Relaxed structures from a DFT study of SiH2N(CH3)2 adsorbed on Mo(321)

They can include metastable forms and reference structures, such as a clean host or a free molecule. Learned potentials proposed many of the starting structures, and made any amorphous part.

A slab (C2H8Mo66NSi), relaxed in rev-vdW-DF2 with the first 30 atoms held:
78
Lattice="9.9571 0 0 -1.9914 11.1768 0 0 0 25" pbc="T T F"
Mo 0 0 6
Mo 7.966 1.863 6
Mo 5.974 3.726 6
Mo 3.983 5.588 6
Mo 1.991 7.451 6
Mo 0 9.314 6
Mo 2.987 0.532 6.841
Mo 0.996 2.395 6.841
Mo 8.961 4.258 6.841
Mo 6.97 6.121 6.841
Mo 4.978 7.983 6.841
Mo 2.987 9.846 6.841
Mo 5.974 1.065 7.683
Mo 3.983 2.927 7.683
Mo 1.991 4.79 7.683
Mo 0 6.653 7.683
Mo 7.966 8.516 7.683
Mo 5.974 10.379 7.683
Mo 8.961 1.597 8.525
Mo 6.97 3.46 8.525
Mo 4.978 5.322 8.525
Mo 2.987 7.185 8.525
Mo 0.996 9.048 8.525
Mo -0.996 10.911 8.525
Mo 3.983 0.266 9.366
Mo 1.991 2.129 9.366
Mo 0 3.992 9.366
Mo 7.966 5.854 9.366
Mo 5.974 7.717 9.366
Mo 3.983 9.58 9.366
Mo 6.991 0.786 10.218
Mo 5 2.647 10.223
Mo 3.009 4.51 10.21
Mo 1.004 6.377 10.184
Mo -0.974 8.246 10.221
Mo 6.989 10.107 10.216
Mo 4.013 6.905 11.046
Mo 0.045 1.308 11.078
Mo 8.007 3.166 11.066
Mo 6.019 5.032 11.062
Mo 2.038 8.759 11.079
Mo 0.045 10.627 11.075
Mo 3.023 1.837 11.924
Mo 1.036 3.703 11.892
Mo -0.962 5.567 11.896
Mo 7.021 7.436 11.893
Mo 5.012 9.276 11.932
Mo 3.025 11.132 11.926
Mo 1.993 6.129 12.673
Mo 0.014 7.992 12.748
Mo 7.999 0.525 12.765
Mo 6.008 2.374 12.784
Mo 4.022 4.221 12.756
Mo 7.986 9.851 12.783
Mo 0.977 1.104 13.501
Mo 8.969 2.952 13.496
Mo 6.979 4.771 13.477
Mo 4.991 6.62 13.509
Mo 0.966 10.397 13.496
Mo 2.934 8.542 13.659
Mo -0.041 5.331 14.205
Mo 7.945 7.174 14.202
Mo 5.981 9.06 14.231
Mo 3.965 10.893 14.235
Mo 3.959 1.585 14.251
Mo 2.081 3.521 14.306
Si 2.966 5.967 14.937
H 4.607 6.087 15.256
H 2.757 4.602 15.835
H 0.5 7.293 15.776
N 2.61 7.465 15.928
C 1.269 7.604 16.51
H 4.617 7.78 16.554
H 1.065 8.66 16.752
C 3.594 7.905 16.936
H 3.433 8.971 17.168
H 1.167 6.995 17.428
H 3.488 7.321 17.869

A slab (C2H8Mo66NSi), relaxed in rev-vdW-DF2 with the first 30 atoms held:
78
Lattice="9.9571 0 0 -1.9914 11.1768 0 0 0 25" pbc="T T F"
Mo 0 0 6
Mo 7.966 1.863 6
Mo 5.974 3.726 6
Mo 3.983 5.588 6
Mo 1.991 7.451 6
Mo 0 9.314 6
Mo 2.987 0.532 6.841
Mo 0.996 2.395 6.841
Mo 8.961 4.258 6.841
Mo 6.97 6.121 6.841
Mo 4.978 7.983 6.841
Mo 2.987 9.846 6.841
Mo 5.974 1.065 7.683
Mo 3.983 2.927 7.683
Mo 1.991 4.79 7.683
Mo 0 6.653 7.683
Mo 7.966 8.516 7.683
Mo 5.974 10.379 7.683
Mo 8.961 1.597 8.525
Mo 6.97 3.46 8.525
Mo 4.978 5.322 8.525
Mo 2.987 7.185 8.525
Mo 0.996 9.048 8.525
Mo -0.996 10.911 8.525
Mo 3.983 0.266 9.366
Mo 1.991 2.129 9.366
Mo 0 3.992 9.366
Mo 7.966 5.854 9.366
Mo 5.974 7.717 9.366
Mo 3.983 9.58 9.366
Mo 6.993 0.792 10.22
Mo 5.001 2.656 10.217
Mo 3.009 4.514 10.206
Mo 1.006 6.381 10.184
Mo -0.98 8.243 10.218
Mo 6.988 10.106 10.217
Mo 0.038 1.308 11.073
Mo 8.005 3.175 11.077
Mo 6.015 5.043 11.087
Mo 4.029 6.883 11.055
Mo 2.034 8.757 11.062
Mo 0.038 10.623 11.061
Mo 3.03 1.829 11.902
Mo 1.009 3.708 11.885
Mo -0.969 5.578 11.89
Mo 6.999 7.433 11.919
Mo 5.013 9.272 11.922
Mo 3.028 11.16 11.897
Mo 1.969 6.105 12.685
Mo -0.003 7.976 12.741
Mo 7.988 0.518 12.771
Mo 6.023 2.381 12.783
Mo 4.03 4.219 12.755
Mo 7.981 9.845 12.778
Mo 0.963 1.052 13.492
Mo 8.995 2.988 13.496
Mo 7.003 4.809 13.502
Mo 2.943 8.555 13.474
Mo 0.961 10.404 13.472
Mo 4.895 6.611 13.619
Mo 3.982 1.544 14.249
Mo 2.074 3.388 14.236
Mo 7.953 7.171 14.231
Mo 5.953 9.036 14.229
Mo 3.952 10.897 14.222
Mo 0.046 5.402 14.338
Si 2.788 5.74 14.991
H 4.29 6.232 15.465
H 2.913 4.227 15.701
H 1.499 8.28 15.666
N 1.45 6.217 16.172
C 1.345 7.635 16.55
H 0.338 7.855 16.943
H 1.256 4.316 17.11
H 2.096 7.895 17.319
C 1.211 5.382 17.367
H 0.21 5.603 17.773
H 1.96 5.59 18.154

A slab (C2H8Mo66NSi), relaxed in rev-vdW-DF2 with the first 30 atoms held:
78
Lattice="9.9571 0 0 -1.9914 11.1768 0 0 0 25" pbc="T T F"
Mo 0 0 6
Mo 7.966 1.863 6
Mo 5.974 3.726 6
Mo 3.983 5.588 6
Mo 1.991 7.451 6
Mo 0 9.314 6
Mo 2.987 0.532 6.841
Mo 0.996 2.395 6.841
Mo 8.961 4.258 6.841
Mo 6.97 6.121 6.841
Mo 4.978 7.983 6.841
Mo 2.987 9.846 6.841
Mo 5.974 1.065 7.683
Mo 3.983 2.927 7.683
Mo 1.991 4.79 7.683
Mo 0 6.653 7.683
Mo 7.966 8.516 7.683
Mo 5.974 10.379 7.683
Mo 8.961 1.597 8.525
Mo 6.97 3.46 8.525
Mo 4.978 5.322 8.525
Mo 2.987 7.185 8.525
Mo 0.996 9.048 8.525
Mo -0.996 10.911 8.525
Mo 3.983 0.266 9.366
Mo 1.991 2.129 9.366
Mo 0 3.992 9.366
Mo 7.966 5.854 9.366
Mo 5.974 7.717 9.366
Mo 3.983 9.58 9.366
Mo 6.996 0.782 10.209
Mo 4.987 2.652 10.179
Mo 3.006 4.522 10.219
Mo 1.016 6.383 10.218
Mo -0.977 8.236 10.219
Mo 6.992 10.099 10.226
Mo 8.005 3.182 11.044
Mo 0.045 1.308 11.067
Mo 6.015 5.033 11.069
Mo 4.029 6.901 11.079
Mo 2.035 8.76 11.076
Mo 0.045 10.614 11.066
Mo 3.017 1.843 11.885
Mo 1.055 3.713 11.9
Mo -0.959 5.55 11.932
Mo 7.01 7.405 11.931
Mo 5.014 9.289 11.921
Mo 3.036 11.144 11.896
Mo 5.973 2.393 12.653
Mo 7.999 0.503 12.787
Mo 3.996 4.269 12.751
Mo 2.011 6.128 12.786
Mo 0.036 7.976 12.768
Mo 8.001 9.828 12.783
Mo 1.017 1.038 13.474
Mo 9.005 2.897 13.519
Mo 4.94 6.678 13.509
Mo 2.974 8.565 13.507
Mo 1.006 10.393 13.498
Mo 6.915 4.814 13.643
Mo 3.952 1.61 14.168
Mo 1.991 3.462 14.212
Mo 0.001 5.34 14.236
Mo 7.947 7.165 14.245
Mo 5.948 9.033 14.244
Mo 4.089 10.96 14.323
Si 6.98 2.424 14.887
H 8.613 2.624 15.313
H 6.613 3.997 15.417
N 6.589 1.211 16.191
H 8.572 0.468 16.322
H 4.654 2.052 16.532
C 7.722 0.682 16.985
C 5.473 1.556 17.092
H 5.422 10.925 17.482
H 5.069 0.65 17.569
H 8.038 1.41 17.755
H 5.802 2.265 17.874

A slab (C2H8Mo66NSi), relaxed in rev-vdW-DF2 with the first 30 atoms held:
78
Lattice="9.9571 0 0 -1.9914 11.1768 0 0 0 25" pbc="T T F"
Mo 0 0 6
Mo 7.966 1.863 6
Mo 5.974 3.726 6
Mo 3.983 5.588 6
Mo 1.991 7.451 6
Mo 0 9.314 6
Mo 2.987 0.532 6.841
Mo 0.996 2.395 6.841
Mo 8.961 4.258 6.841
Mo 6.97 6.121 6.841
Mo 4.978 7.983 6.841
Mo 2.987 9.846 6.841
Mo 5.974 1.065 7.683
Mo 3.983 2.927 7.683
Mo 1.991 4.79 7.683
Mo 0 6.653 7.683
Mo 7.966 8.516 7.683
Mo 5.974 10.379 7.683
Mo 8.961 1.597 8.525
Mo 6.97 3.46 8.525
Mo 4.978 5.322 8.525
Mo 2.987 7.185 8.525
Mo 0.996 9.048 8.525
Mo -0.996 10.911 8.525
Mo 3.983 0.266 9.366
Mo 1.991 2.129 9.366
Mo 0 3.992 9.366
Mo 7.966 5.854 9.366
Mo 5.974 7.717 9.366
Mo 3.983 9.58 9.366
Mo 6.993 0.785 10.208
Mo 4.991 2.654 10.187
Mo 3.005 4.517 10.217
Mo 1.015 6.38 10.216
Mo -0.975 8.244 10.217
Mo 6.991 10.111 10.22
Mo 0.035 1.32 11.09
Mo 8.018 3.154 11.062
Mo 6.016 5.033 11.062
Mo 4.024 6.897 11.06
Mo 2.029 8.757 11.069
Mo 0.037 10.626 11.075
Mo 3.012 1.856 11.883
Mo 1.027 3.703 11.918
Mo -0.96 5.542 11.916
Mo 7.009 7.436 11.894
Mo 5.021 9.283 11.908
Mo 3 11.15 11.884
Mo 5.964 2.377 12.679
Mo 3.982 4.247 12.748
Mo 8.008 0.501 12.786
Mo 2.002 6.12 12.774
Mo 0.015 7.973 12.763
Mo 8.008 9.835 12.782
Mo 1.028 1.1 13.497
Mo 6.927 4.823 13.452
Mo 4.942 6.671 13.48
Mo 2.951 8.492 13.492
Mo 1.028 10.431 13.491
Mo 8.894 2.892 13.639
Mo 1.996 3.452 14.245
Mo -0.001 5.312 14.216
Mo 7.936 7.177 14.21
Mo 4.006 1.667 14.324
Mo 5.967 8.985 14.252
Mo 4.042 10.803 14.257
Si 6.613 1.941 15.015
H 6.603 0.445 15.827
H 5.183 2.369 15.799
N 8.043 2.602 15.904
H 9.036 0.737 16.107
H 7.097 4.492 16.184
C 8.867 1.655 16.686
C 7.791 3.812 16.707
H -0.113 2.12 16.897
H 8.738 4.354 16.882
H 8.372 1.4 17.641
H 7.347 3.544 17.684

A slab (C2H8Mo66NSi), relaxed in rev-vdW-DF2 with the first 30 atoms held:
78
Lattice="9.9571 0 0 -1.9914 11.1768 0 0 0 25" pbc="T T F"
Mo 0 0 6
Mo 7.966 1.863 6
Mo 5.974 3.726 6
Mo 3.983 5.588 6
Mo 1.991 7.451 6
Mo 0 9.314 6
Mo 2.987 0.532 6.841
Mo 0.996 2.395 6.841
Mo 8.961 4.258 6.841
Mo 6.97 6.121 6.841
Mo 4.978 7.983 6.841
Mo 2.987 9.846 6.841
Mo 5.974 1.065 7.683
Mo 3.983 2.927 7.683
Mo 1.991 4.79 7.683
Mo 0 6.653 7.683
Mo 7.966 8.516 7.683
Mo 5.974 10.379 7.683
Mo 8.961 1.597 8.525
Mo 6.97 3.46 8.525
Mo 4.978 5.322 8.525
Mo 2.987 7.185 8.525
Mo 0.996 9.048 8.525
Mo -0.996 10.911 8.525
Mo 3.983 0.266 9.366
Mo 1.991 2.129 9.366
Mo 0 3.992 9.366
Mo 7.966 5.854 9.366
Mo 5.974 7.717 9.366
Mo 3.983 9.58 9.366
Mo 6.989 0.794 10.217
Mo 5.002 2.651 10.216
Mo 3.005 4.518 10.212
Mo 1.012 6.37 10.197
Mo -0.974 8.243 10.221
Mo 6.991 10.103 10.217
Mo 0.039 1.308 11.072
Mo 8.008 3.173 11.074
Mo 6.017 5.028 11.064
Mo 4.022 6.905 11.078
Mo 2.032 8.744 11.06
Mo 0.04 10.623 11.068
Mo 3.032 1.839 11.9
Mo 1.031 3.695 11.911
Mo -0.958 5.561 11.892
Mo 6.992 7.431 11.902
Mo 5.023 9.303 11.91
Mo 3.023 11.144 11.916
Mo 0.001 7.974 12.713
Mo 7.996 0.532 12.772
Mo 6.011 2.385 12.775
Mo 4.028 4.233 12.766
Mo 2.002 6.103 12.765
Mo 7.981 9.839 12.776
Mo 0.978 1.08 13.491
Mo 8.942 2.971 13.503
Mo 6.983 4.798 13.498
Mo 4.989 6.658 13.48
Mo 0.957 10.414 13.475
Mo 2.947 8.518 13.591
Mo 3.96 1.587 14.235
Mo 1.995 3.416 14.223
Mo 7.928 7.173 14.199
Mo 5.95 9.05 14.228
Mo 3.962 10.912 14.229
Mo 0.065 5.327 14.32
Si 2.293 6.612 15.23
H 2.399 8.297 15.389
H -0.073 8.386 15.734
N 0.658 6.441 16.176
H 3.233 6.082 16.276
C -0.047 7.669 16.574
H -1.083 7.426 16.883
H 1.28 4.609 17.06
C 0.735 5.525 17.334
H 0.454 8.164 17.428
H -0.28 5.244 17.657
H 1.26 6.006 18.179
